Relaxed surfaces of Hf6OsBi2 (P-62m)

Miller indices refer to the conventional cell with roughly a = 8.0 Å, c = 3.7 Å. A slab's termination, or an adsorbate's site, needn't be the most stable one. Unless it was free, the lattice is the bulk crystal's, which may come from another functional.

A (10-10) slab (4 Bi, 12 Hf and 2 Os atoms), relaxed in RPBE:
18
Lattice="3.6815 0 0 0 8.0218 0 0 0 27.3041" pbc="T T F"
Bi 1.841 3.974 7.687
Hf 0 6.454 7.9
Hf 1.841 1.082 8.552
Os 0 8.018 10.047
Hf 0 3.215 10.192
Hf 1.841 5.981 10.266
Hf 1.841 0.978 11.838
Bi 1.841 3.977 12.55
Hf 0 6.424 12.89
Hf 0 2.413 14.414
Bi 1.841 7.988 14.754
Hf 1.841 4.989 15.466
Hf 1.841 1.97 17.039
Hf 0 7.226 17.112
Os 0 4.007 17.257
Hf 1.841 5.093 18.752
Hf 0 2.443 19.404
Bi 1.841 7.985 19.617

A (10-10) slab with N added as an adsorbate (8 Bi, 24 Hf, 1 N and 4 Os atoms), relaxed in RPBE with the first 24 atoms held:
37
Lattice="7.3629 0 0 0 8.0218 0 0 0 27.3041" pbc="T T F"
Bi 1.841 3.974 6.437
Bi 5.522 3.974 6.437
Hf 0 6.454 6.65
Hf 3.681 6.454 6.65
Hf 1.841 1.082 7.302
Hf 5.522 1.082 7.302
Os 0 8.018 8.797
Os 3.681 8.018 8.797
Hf 0 3.215 8.942
Hf 3.681 3.215 8.942
Hf 1.841 5.981 9.016
Hf 5.522 5.981 9.016
Hf 1.841 0.978 10.588
Hf 5.522 0.978 10.588
Bi 1.841 3.977 11.3
Bi 5.522 3.977 11.3
Hf 0 6.424 11.64
Hf 3.681 6.424 11.64
Hf 0 2.413 13.164
Hf 3.681 2.413 13.164
Bi 1.841 7.988 13.504
Bi 5.522 7.988 13.504
Hf 1.841 4.989 14.216
Hf 5.522 4.989 14.216
Hf 1.841 1.958 15.765
Hf 5.522 2.08 15.816
Hf 3.691 7.198 15.804
Hf 7.354 7.198 15.804
Os 0.094 3.962 16.033
Os 3.587 3.963 16.033
Hf 5.522 5.11 17.39
Hf 1.84 5.128 17.682
Bi 5.522 0.067 18.284
Bi 1.841 8.018 18.291
Hf 0.179 2.59 18.359
Hf 3.504 2.591 18.359
N 1.841 3.572 19.057
